Relaxed structures: Fd-3m YIr2(110) on Fm-3m TiN(100)

2 cells of YIr2(110) on 9 of TiN(100), with [1-12] along [011]; the film is strained by +3.5% and −2.4% in the plane and +0.0% along its normal. The learned potential PET-MAD placed the film on the substrate, for up to three pairs of terminations. DFT then relaxed up to 6 Å on each side of the interface, with the rest of the substrate held and the rest of the film rigid, and the same atoms of each slab alone.

The interface (40 Ir, 54 N, 54 Ti and 20 Y atoms), relaxed in r2SCAN+rVV10:
168
Lattice="-8.9787 0 0 -2.9929 -8.9787 0 0 0 38.4" pbc="T T F"
N -8.977 -5.986 7.057
N -5.984 -5.986 7.057
N -2.992 -5.986 7.057
N -8.977 -2.993 7.057
N -5.984 -2.993 7.057
N -2.992 -2.993 7.057
N -8.977 0 7.057
N -5.984 0 7.057
N -2.991 0 7.057
Ti -10.475 -7.485 7.24
Ti -7.482 -7.485 7.24
Ti -4.489 -7.485 7.24
Ti -7.482 -4.492 7.24
Ti -4.489 -4.492 7.24
Ti -1.496 -4.492 7.24
Ti -7.482 -1.499 7.24
Ti -4.489 -1.499 7.24
Ti -1.496 -1.499 7.24
N -10.475 -7.484 9.221
N -7.482 -7.484 9.221
N -4.49 -7.484 9.221
Ti -8.981 -5.988 9.241
Ti -5.988 -5.988 9.241
Ti -2.995 -5.988 9.241
N -7.482 -4.491 9.221
N -4.49 -4.491 9.221
N -1.497 -4.491 9.221
Ti -8.981 -2.995 9.241
Ti -5.988 -2.995 9.241
Ti -2.995 -2.995 9.241
N -7.483 -1.498 9.221
N -4.49 -1.498 9.221
N -1.497 -1.498 9.221
Ti -5.988 -0.002 9.241
Ti -2.995 -0.002 9.241
Ti -0.002 -0.002 9.241
Ti -10.478 -7.482 11.321
Ti -7.485 -7.482 11.321
Ti -4.492 -7.482 11.321
Ti -7.485 -4.49 11.321
Ti -4.492 -4.49 11.321
Ti -1.499 -4.49 11.321
Ti -7.485 -1.497 11.321
Ti -4.492 -1.497 11.321
Ti -1.499 -1.497 11.321
N -8.979 -5.987 11.35
N -5.986 -5.987 11.35
N -2.993 -5.987 11.35
N -8.979 -2.994 11.35
N -5.986 -2.994 11.35
N -2.993 -2.994 11.35
N -5.986 -0.001 11.35
N -2.993 -0.001 11.35
N -0.001 -0.001 11.35
N -10.476 -7.483 13.415
N -7.481 -7.481 13.43
N -4.492 -7.485 13.43
Ti -8.974 -5.975 13.45
N -7.483 -4.489 13.42
N -4.488 -4.49 13.447
N -1.499 -4.488 13.445
Ti -8.979 -2.994 13.438
N -7.481 -1.499 13.445
N -4.493 -1.498 13.447
N -1.497 -1.499 13.421
Ti -8.975 -8.969 13.473
Ti -5.985 -8.977 13.463
Ti -5.989 -5.99 13.464
Ti -2.998 -5.997 13.473
Ti -5.991 -2.995 13.459
Ti -2.989 -2.993 13.46
Ti -0.006 -0.013 13.45
Ti -10.476 -7.484 15.51
Ti -7.492 -7.496 15.529
Ti -4.48 -7.47 15.529
Ti -7.475 -4.471 15.539
Ti -1.504 -1.517 15.54
N -8.976 -8.976 15.615
N -8.978 -5.985 15.556
N -5.985 -5.988 15.568
N -2.996 -5.991 15.616
Ti -4.493 -4.488 15.576
Ti -1.504 -4.491 15.56
N -8.979 -2.995 15.583
N -5.983 -2.997 15.608
N -2.997 -2.991 15.609
Ti -7.476 -1.498 15.56
Ti -4.486 -1.502 15.576
N -2.994 0 15.567
N -0.001 -0.003 15.557
Ti -3 -8.963 17.594
Ti -5.935 -8.945 17.625
N -10.475 -7.484 17.571
Ti -8.971 -6.007 17.596
Ti -6.038 -6.02 17.625
N -7.492 -4.465 17.603
N -1.513 -4.483 17.646
N -7.466 -1.505 17.643
N -1.484 -1.524 17.604
Ti -9.004 -8.944 17.676
Ti -2.967 -6.024 17.678
N -4.47 -4.476 17.657
Ti -8.978 -2.995 17.719
Ti -5.996 -3.021 17.668
Ti -2.983 -2.967 17.669
N -4.51 -1.512 17.658
N -4.463 -7.54 17.795
N -7.508 -7.429 17.797
Ir -9.973 -4.921 19.623
Ir -5.085 -4.939 19.619
Ir -7.965 -1.074 19.622
Ir -3.872 -1.06 19.62
Y -4.36 -7.89 20.47
Y -7.603 -7.09 20.468
Y -7.457 -3.675 20.819
Y -1.498 -2.326 20.823
Ir -10.469 -7.497 20.951
Ir -3.018 -5.295 21.095
Ir -5.937 -0.72 21.097
Ir -4.475 -3.003 21.277
Ir -5.365 -5.408 22.144
Ir -3.589 -0.596 22.143
Ir -9.632 -5.266 22.183
Ir -8.302 -0.744 22.186
Y -8.924 -8.037 23.496
Ir -5.974 -7.494 23.549
Y -3.026 -6.952 23.497
Ir -8.968 -3.007 23.543
Ir -7.473 -5.26 23.569
Y -2.946 -3.588 23.591
Y -6.011 -2.423 23.592
Ir -1.482 -0.754 23.572
Ir -5.227 -5.252 24.883
Ir -9.714 -5.249 24.88
Ir -8.22 -0.763 24.883
Ir -3.728 -0.759 24.88
Y -4.474 -8.069 26.212
Ir -10.468 -7.495 26.21
Y -7.475 -6.918 26.211
Ir -2.979 -5.245 26.212
Y -7.467 -3.579 26.212
Ir -4.482 -3.005 26.21
Y -1.489 -2.428 26.211
Ir -5.972 -0.755 26.212
Ir -5.229 -5.261 27.57
Ir -9.708 -5.246 27.57
Ir -8.221 -0.771 27.57
Ir -3.722 -0.756 27.57
Y -8.973 -8.089 28.781
Y -2.966 -6.909 28.782
Y -2.987 -3.6 28.781
Y -5.959 -2.42 28.782
Ir -5.969 -7.496 28.86
Ir -7.468 -5.25 28.87
Ir -8.962 -3.007 28.86
Ir -1.482 -0.76 28.87
Ir -5.255 -5.321 30.289
Ir -9.68 -5.185 30.288
Ir -8.248 -0.831 30.289
Ir -3.694 -0.696 30.288
Ir -10.457 -7.5 31.229
Ir -4.471 -3.011 31.229
Ir -2.974 -5.257 31.334
Ir -5.967 -0.768 31.334
Y -4.348 -8.009 31.391
Y -7.587 -6.983 31.383
Y -7.34 -3.52 31.391
Y -1.601 -2.494 31.383

The strained slab of Fd-3m YIr2(110) alone (40 Ir and 20 Y atoms), relaxed in r2SCAN+rVV10:
60
Lattice="-8.9787 0 0 -2.9929 -8.9787 0 0 0 25.6" pbc="T T F"
Ir -5.332 -5.318 6.979
Ir -9.599 -5.184 6.979
Ir -8.325 -0.829 6.979
Ir -3.614 -0.695 6.979
Y -4.407 -8.016 7.908
Y -7.531 -6.977 7.907
Y -7.4 -3.526 7.908
Y -1.545 -2.488 7.908
Ir -2.977 -5.252 8.077
Ir -5.969 -0.762 8.078
Ir -10.459 -7.496 8.252
Ir -4.473 -3.007 8.251
Ir -9.704 -5.276 9.52
Ir -5.227 -5.229 9.52
Ir -3.718 -0.786 9.519
Ir -8.22 -0.74 9.52
Y -8.942 -8.075 10.735
Y -2.999 -6.915 10.736
Y -2.956 -3.586 10.735
Y -5.992 -2.425 10.736
Ir -5.97 -7.496 10.779
Ir -7.465 -5.247 10.759
Ir -8.963 -3.006 10.779
Ir -1.479 -0.758 10.759
Ir -5.224 -5.253 12.128
Ir -9.711 -5.25 12.125
Ir -8.217 -0.764 12.128
Ir -3.725 -0.76 12.125
Y -4.471 -8.07 13.457
Ir -10.465 -7.496 13.455
Y -7.472 -6.919 13.455
Ir -2.975 -5.246 13.456
Y -7.464 -3.58 13.457
Ir -4.479 -3.006 13.455
Y -1.486 -2.429 13.455
Ir -5.968 -0.756 13.456
Ir -5.225 -5.262 14.815
Ir -9.705 -5.247 14.815
Ir -8.218 -0.772 14.815
Ir -3.719 -0.757 14.815
Y -8.969 -8.09 16.026
Y -2.963 -6.91 16.026
Y -2.984 -3.601 16.026
Y -5.956 -2.421 16.026
Ir -5.966 -7.497 16.105
Ir -7.465 -5.251 16.114
Ir -8.959 -3.008 16.105
Ir -1.479 -0.761 16.114
Ir -5.251 -5.322 17.534
Ir -9.676 -5.186 17.533
Ir -8.244 -0.832 17.534
Ir -3.691 -0.697 17.533
Ir -10.454 -7.501 18.473
Ir -4.468 -3.012 18.473
Y -4.344 -8.01 18.635
Y -7.583 -6.984 18.628
Ir -2.971 -5.258 18.579
Y -7.337 -3.521 18.635
Y -1.598 -2.495 18.628
Ir -5.964 -0.769 18.579

The interface (40 Ir, 54 N, 54 Ti and 20 Y atoms), relaxed in r2SCAN+rVV10:
168
Lattice="-8.9787 0 0 -2.9929 -8.9787 0 0 0 38.4" pbc="T T F"
N -8.977 -5.986 6.593
N -5.984 -5.986 6.593
N -2.992 -5.986 6.593
N -8.977 -2.993 6.593
N -5.984 -2.993 6.593
N -2.992 -2.993 6.593
N -8.977 0 6.593
N -5.984 0 6.593
N -2.991 0 6.593
Ti -10.475 -7.485 6.775
Ti -7.482 -7.485 6.775
Ti -4.489 -7.485 6.775
Ti -7.482 -4.492 6.775
Ti -4.489 -4.492 6.775
Ti -1.496 -4.492 6.775
Ti -7.482 -1.499 6.775
Ti -4.489 -1.499 6.775
Ti -1.496 -1.499 6.775
N -10.475 -7.484 8.756
N -7.482 -7.484 8.756
N -4.49 -7.484 8.756
Ti -8.981 -5.988 8.776
Ti -5.988 -5.988 8.776
Ti -2.995 -5.988 8.776
N -7.482 -4.491 8.756
N -4.49 -4.491 8.756
N -1.497 -4.491 8.756
Ti -8.981 -2.995 8.776
Ti -5.988 -2.995 8.776
Ti -2.995 -2.995 8.776
N -7.483 -1.498 8.756
N -4.49 -1.498 8.756
N -1.497 -1.498 8.756
Ti -5.988 -0.002 8.776
Ti -2.995 -0.002 8.776
Ti -0.002 -0.002 8.776
Ti -10.478 -7.482 10.856
Ti -7.485 -7.482 10.856
Ti -4.492 -7.482 10.856
N -8.979 -5.987 10.886
N -5.986 -5.987 10.886
N -2.993 -5.987 10.886
Ti -7.485 -4.49 10.856
Ti -4.492 -4.49 10.856
Ti -1.499 -4.49 10.856
N -8.979 -2.994 10.886
N -5.986 -2.994 10.886
N -2.993 -2.994 10.886
Ti -7.485 -1.497 10.856
Ti -4.492 -1.497 10.856
Ti -1.499 -1.497 10.856
N -5.986 -0.001 10.886
N -2.993 -0.001 10.886
N -0.001 -0.001 10.886
Ti -11.958 -8.973 12.995
N -10.479 -7.486 12.955
N -7.486 -7.482 12.961
N -4.497 -7.487 12.967
Ti -8.999 -5.996 13.001
Ti -5.989 -5.979 12.981
Ti -2.993 -5.983 12.999
N -7.483 -4.487 12.968
N -4.496 -4.491 12.958
N -1.502 -4.491 12.961
Ti -8.995 -3.001 12.995
Ti -5.967 -2.971 12.974
Ti -3.003 -3.007 13.021
N -7.488 -1.5 12.959
N -4.493 -1.499 12.978
N -1.499 -1.498 12.975
Ti -5.991 -0.001 13.012
Ti -3.012 -0.025 13.004
Ti -10.503 -7.506 15.061
Ti -7.474 -7.483 15.084
Ti -4.504 -7.497 15.071
N -8.991 -5.992 15.103
N -5.996 -5.99 15.109
N -3 -5.989 15.123
Ti -7.455 -4.457 15.071
Ti -4.525 -4.484 15.074
Ti -1.511 -4.504 15.08
N -8.995 -2.998 15.09
N -5.982 -2.983 15.149
N -3.003 -2.998 15.146
Ti -7.475 -1.522 15.069
Ti -4.52 -1.517 15.098
Ti -1.504 -1.478 15.1
N -5.992 -0.002 15.142
N -3.011 -0.011 15.105
N -0.007 -0.016 15.127
N -4.507 -7.467 17.046
N -7.483 -4.498 17.05
Ti -8.996 -6.027 17.115
Ti -9.014 -2.993 17.095
N -7.5 -1.495 17.136
Ti -3.056 -0.024 17.134
Ti -11.919 -8.972 17.226
Ti -9.054 -8.954 17.198
N -10.478 -7.471 17.207
N -7.524 -7.461 17.244
Ti -2.992 -6.005 17.167
Ti -5.957 -5.93 17.163
N -4.505 -4.5 17.17
Ti -3.022 -3.085 17.175
N -1.54 -4.526 17.268
N -1.468 -1.572 17.324
N -4.476 -1.47 17.381
Ti -5.963 -2.927 17.453
Ir -4.768 -7.9 18.989
Ir -7.734 -4.168 19.019
Y -4.151 -1.098 19.943
Y -0.908 -1.802 19.951
Ir -11.406 -8.242 20.07
Y -7.05 -6.693 20.145
Y -10.132 -5.265 20.107
Ir -5.401 -3.75 20.086
Ir -6.961 -1.5 20.137
Ir -3.95 -5.869 20.378
Ir -9.221 -8.279 21.378
Ir -3.193 -3.586 21.366
Ir -4.633 -8.228 21.494
Ir -7.647 -3.673 21.502
Ir -6.94 -8.182 22.697
Ir -9.919 -3.64 22.686
Y -5.434 -2.043 22.741
Ir -2.428 -1.428 22.747
Y -2.456 -6.519 22.793
Ir -8.478 -5.961 22.752
Y -5.494 -5.388 22.796
Y -8.451 -0.885 22.754
Ir -9.203 -8.22 24.038
Ir -3.209 -3.709 24.041
Ir -4.728 -8.172 24.103
Ir -7.701 -3.743 24.092
Ir -11.425 -8.185 25.402
Y -6.934 -6.52 25.402
Ir -3.95 -5.946 25.4
Y -9.935 -5.369 25.401
Ir -5.439 -3.696 25.402
Y -0.949 -2.03 25.402
Ir -6.943 -1.456 25.4
Y -3.95 -0.879 25.401
Ir -4.696 -8.197 26.699
Ir -7.688 -3.708 26.699
Ir -9.18 -8.194 26.761
Ir -3.194 -3.704 26.761
Y -2.415 -6.52 28.031
Y -5.441 -5.381 28.036
Y -5.408 -2.03 28.031
Y -8.434 -0.892 28.036
Ir -6.936 -8.166 28.066
Ir -8.422 -5.955 28.082
Ir -9.929 -3.677 28.066
Ir -2.436 -1.465 28.082
Ir -4.687 -8.214 29.305
Ir -7.68 -3.725 29.305
Ir -9.104 -8.149 29.532
Ir -3.118 -3.66 29.532
Ir -11.407 -8.208 30.531
Ir -3.918 -5.962 30.514
Ir -5.421 -3.719 30.531
Ir -6.911 -1.472 30.514
Y -9.975 -5.398 30.738
Y -3.989 -0.908 30.738
Y -6.764 -6.417 30.872
Y -0.778 -1.927 30.872
Ir -4.771 -8.289 31.839
Ir -7.764 -3.8 31.839

The strained slab of Fd-3m YIr2(110) alone (40 Ir and 20 Y atoms), relaxed in r2SCAN+rVV10:
60
Lattice="-8.9787 0 0 -2.9929 -8.9787 0 0 0 25.92" pbc="T T F"
Ir -4.921 -8.366 6.536
Ir -7.914 -3.876 6.536
Y -6.851 -6.429 7.487
Y -0.865 -1.94 7.487
Ir -11.518 -8.227 7.738
Y -10.06 -5.412 7.679
Ir -5.532 -3.737 7.738
Y -4.075 -0.922 7.679
Ir -4.025 -5.984 7.849
Ir -7.018 -1.494 7.849
Ir -9.273 -8.224 8.948
Ir -3.288 -3.734 8.948
Ir -4.727 -8.21 9.082
Ir -7.72 -3.721 9.082
Ir -7.011 -8.148 10.236
Ir -10.004 -3.659 10.236
Y -2.512 -6.557 10.326
Ir -8.514 -5.967 10.29
Y -5.535 -5.402 10.319
Y -5.504 -2.068 10.326
Ir -2.529 -1.478 10.29
Y -8.527 -0.913 10.319
Ir -9.269 -8.234 11.605
Ir -4.771 -8.229 11.646
Ir -7.764 -3.739 11.646
Ir -3.283 -3.745 11.605
Ir -11.504 -8.211 12.966
Y -7.013 -6.546 12.966
Ir -4.029 -5.972 12.964
Y -10.014 -5.395 12.965
Ir -5.518 -3.722 12.966
Y -1.028 -2.057 12.966
Ir -7.021 -1.483 12.964
Y -4.029 -0.906 12.965
Ir -9.259 -8.22 14.325
Ir -4.774 -8.224 14.263
Ir -7.767 -3.734 14.263
Ir -3.273 -3.731 14.325
Ir -7.015 -8.193 15.629
Y -2.494 -6.546 15.595
Ir -8.501 -5.981 15.645
Y -5.52 -5.407 15.6
Ir -10.008 -3.703 15.629
Y -5.487 -2.057 15.595
Ir -2.515 -1.492 15.645
Y -8.513 -0.918 15.6
Ir -4.766 -8.241 16.869
Ir -7.759 -3.751 16.869
Ir -9.183 -8.176 17.096
Ir -3.197 -3.686 17.096
Ir -11.486 -8.235 18.095
Ir -3.997 -5.988 18.077
Ir -5.5 -3.745 18.095
Ir -6.99 -1.499 18.077
Y -10.054 -5.424 18.302
Y -4.068 -0.935 18.302
Y -6.843 -6.443 18.436
Y -0.857 -1.954 18.436
Ir -4.85 -8.315 19.402
Ir -7.843 -3.826 19.402

The interface (40 Ir, 54 N, 54 Ti and 20 Y atoms), relaxed in r2SCAN+rVV10:
168
Lattice="-8.9787 0 0 -2.9929 -8.9787 0 0 0 38.4" pbc="T T F"
N -8.977 -5.986 6.82
N -5.984 -5.986 6.82
N -2.992 -5.986 6.82
N -8.977 -2.993 6.82
N -5.984 -2.993 6.82
N -2.992 -2.993 6.82
N -8.977 0 6.82
N -5.984 0 6.82
N -2.991 0 6.82
Ti -10.475 -7.485 7.002
Ti -7.482 -7.485 7.002
Ti -4.489 -7.485 7.002
Ti -7.482 -4.492 7.002
Ti -4.489 -4.492 7.002
Ti -1.496 -4.492 7.002
Ti -7.482 -1.499 7.002
Ti -4.489 -1.499 7.002
Ti -1.496 -1.499 7.002
N -10.475 -7.484 8.983
N -7.482 -7.484 8.983
N -4.49 -7.484 8.983
Ti -8.981 -5.988 9.003
Ti -5.988 -5.988 9.003
Ti -2.995 -5.988 9.003
N -7.482 -4.491 8.983
N -4.49 -4.491 8.983
N -1.497 -4.491 8.983
Ti -8.981 -2.995 9.003
Ti -5.988 -2.995 9.003
Ti -2.995 -2.995 9.003
N -7.483 -1.498 8.983
N -4.49 -1.498 8.983
N -1.497 -1.498 8.983
Ti -5.988 -0.002 9.003
Ti -2.995 -0.002 9.003
Ti -0.002 -0.002 9.003
Ti -10.478 -7.482 11.083
Ti -7.485 -7.482 11.083
Ti -4.492 -7.482 11.083
N -8.979 -5.987 11.113
N -5.986 -5.987 11.113
N -2.993 -5.987 11.113
Ti -7.485 -4.49 11.083
Ti -4.492 -4.49 11.083
Ti -1.499 -4.49 11.083
N -8.979 -2.994 11.113
N -5.986 -2.994 11.113
N -2.993 -2.994 11.113
Ti -7.485 -1.497 11.083
Ti -4.492 -1.497 11.083
Ti -1.499 -1.497 11.083
N -5.986 -0.001 11.113
N -2.993 -0.001 11.113
N -0.001 -0.001 11.113
N -10.476 -7.484 13.173
N -7.486 -7.488 13.178
N -4.49 -7.483 13.195
Ti -8.983 -5.993 13.217
Ti -5.987 -5.986 13.225
Ti -2.992 -5.981 13.218
N -7.485 -4.491 13.195
N -4.488 -4.485 13.178
N -1.499 -4.489 13.173
Ti -8.974 -2.99 13.247
Ti -5.987 -2.991 13.239
Ti -2.993 -2.992 13.205
N -7.482 -1.498 13.211
N -4.492 -1.497 13.214
N -1.5 -1.497 13.211
Ti -5.99 -0.002 13.205
Ti -2.996 -0.004 13.239
Ti -0.008 -0.004 13.247
Ti -10.478 -7.508 15.267
Ti -7.505 -7.504 15.274
Ti -4.478 -7.5 15.328
N -8.983 -5.99 15.316
N -5.988 -5.987 15.307
N -2.993 -5.982 15.316
Ti -7.498 -4.472 15.328
Ti -4.471 -4.47 15.273
Ti -1.499 -4.465 15.267
N -2.991 -2.981 15.345
Ti -4.492 -1.497 15.322
N -5.992 -0.013 15.345
N -5.988 -8.977 15.358
N -8.98 -2.988 15.359
N -5.988 -2.995 15.358
Ti -7.488 -1.498 15.373
Ti -1.495 -1.495 15.373
N -0.003 -0.006 15.359
N -10.491 -7.483 17.326
Ti -9.039 -6.071 17.347
Ti -5.988 -5.986 17.257
Ti -2.938 -5.901 17.349
N -10.464 -4.489 17.326
Ti -11.912 -8.873 17.387
Ti -6.065 -8.901 17.395
N -7.477 -7.461 17.38
N -4.499 -4.512 17.378
Ti -9.043 -3.1 17.387
Ti -5.912 -3.072 17.395
Ti -8.967 -8.972 17.507
Ti -3.01 -3.001 17.506
N -7.49 -1.509 17.539
N -4.492 -1.497 17.464
N -1.494 -1.485 17.54
N -4.484 -7.441 17.578
N -7.493 -4.532 17.579
Ir -4.493 -1.499 19.564
Ir -8.96 -8.094 19.865
Y -4.461 -6.749 19.95
Ir -3.021 -3.886 19.862
Y -7.379 -1.799 19.902
Y -1.607 -1.201 19.903
Ir -10.48 -5.99 20.035
Y -7.519 -5.231 19.95
Ir -6.782 -8.311 21.088
Ir -11.191 -8.239 21.111
Ir -9.769 -3.742 21.111
Ir -5.197 -3.669 21.088
Ir -4.503 -8.274 22.403
Ir -5.991 -5.99 22.431
Ir -7.476 -3.696 22.4
Y -8.953 -6.534 22.547
Y -3.03 -5.444 22.548
Y -3.029 -2.108 22.515
Ir -8.984 -1.5 22.482
Y -5.961 -0.891 22.516
Ir -11.204 -8.216 23.735
Ir -6.755 -8.235 23.74
Ir -9.757 -3.764 23.733
Ir -5.229 -3.748 23.742
Ir -8.982 -8.228 25.111
Y -4.492 -6.563 25.112
Ir -10.486 -5.989 25.11
Y -7.493 -5.412 25.11
Ir -2.997 -3.739 25.111
Y -7.485 -2.074 25.112
Ir -4.5 -1.5 25.11
Y -1.507 -0.923 25.11
Ir -11.228 -8.233 26.436
Ir -6.742 -8.236 26.439
Ir -9.735 -3.746 26.439
Ir -5.243 -3.743 26.436
Ir -4.492 -8.235 27.805
Y -8.976 -6.562 27.817
Ir -5.988 -5.99 27.815
Y -3.006 -5.42 27.818
Ir -7.485 -3.745 27.805
Y -2.99 -2.072 27.817
Ir -8.981 -1.501 27.815
Y -5.998 -0.93 27.818
Ir -11.237 -8.245 29.081
Ir -6.728 -8.226 29.076
Ir -5.252 -3.755 29.081
Ir -9.72 -3.737 29.076
Ir -10.472 -5.995 30.366
Ir -4.486 -1.505 30.366
Ir -8.977 -8.246 30.468
Ir -2.991 -3.757 30.468
Y -4.41 -6.519 30.643
Y -7.564 -5.476 30.645
Y -7.403 -2.029 30.643
Y -1.578 -0.987 30.645
Ir -11.318 -8.316 31.602
Ir -6.626 -8.166 31.602
Ir -5.332 -3.827 31.602
Ir -9.619 -3.677 31.602

The strained slab of Fd-3m YIr2(110) alone (40 Ir and 20 Y atoms), relaxed in r2SCAN+rVV10:
60
Lattice="-8.9787 0 0 -2.9929 -8.9787 0 0 0 25.6" pbc="T T F"
Ir -8.99 -8.229 6.957
Y -4.364 -6.479 6.981
Y -7.628 -5.49 6.983
Ir -3.005 -3.74 6.957
Y -7.357 -1.99 6.98
Y -1.643 -1.001 6.982
Ir -10.486 -5.985 7.106
Ir -4.5 -1.496 7.106
Ir -11.229 -8.272 8.119
Ir -6.751 -8.188 8.12
Ir -5.243 -3.783 8.119
Ir -9.744 -3.699 8.12
Ir -4.5 -8.226 9.457
Ir -5.998 -5.984 9.5
Ir -7.493 -3.736 9.457
Ir -8.991 -1.495 9.5
Y -8.998 -6.582 9.576
Y -2.998 -5.386 9.576
Y -3.012 -2.093 9.576
Y -5.991 -0.896 9.576
Ir -6.769 -8.261 10.758
Ir -11.212 -8.199 10.76
Ir -9.762 -3.772 10.758
Ir -5.226 -3.71 10.76
Ir -8.989 -8.223 12.15
Ir -10.492 -5.984 12.148
Y -7.499 -5.407 12.149
Ir -3.003 -3.734 12.15
Ir -4.506 -1.495 12.148
Y -1.513 -0.918 12.149
Y -4.498 -6.558 12.15
Y -7.491 -2.069 12.15
Ir -11.235 -8.227 13.474
Ir -6.748 -8.231 13.477
Ir -9.741 -3.741 13.477
Ir -5.249 -3.738 13.474
Ir -4.498 -8.23 14.843
Ir -7.491 -3.74 14.843
Y -8.982 -6.557 14.856
Ir -5.995 -5.985 14.853
Y -3.012 -5.415 14.856
Y -2.996 -2.067 14.856
Ir -8.987 -1.496 14.853
Y -6.005 -0.925 14.856
Ir -11.244 -8.24 16.119
Ir -6.734 -8.221 16.114
Ir -5.258 -3.75 16.119
Ir -9.727 -3.732 16.114
Ir -10.478 -5.989 17.404
Ir -4.492 -1.5 17.404
Ir -8.983 -8.241 17.506
Ir -2.997 -3.752 17.506
Y -4.416 -6.513 17.681
Y -7.57 -5.471 17.684
Y -7.409 -2.024 17.681
Y -1.585 -0.982 17.684
Ir -11.324 -8.311 18.64
Ir -6.632 -8.161 18.64
Ir -5.338 -3.822 18.64
Ir -9.625 -3.671 18.64
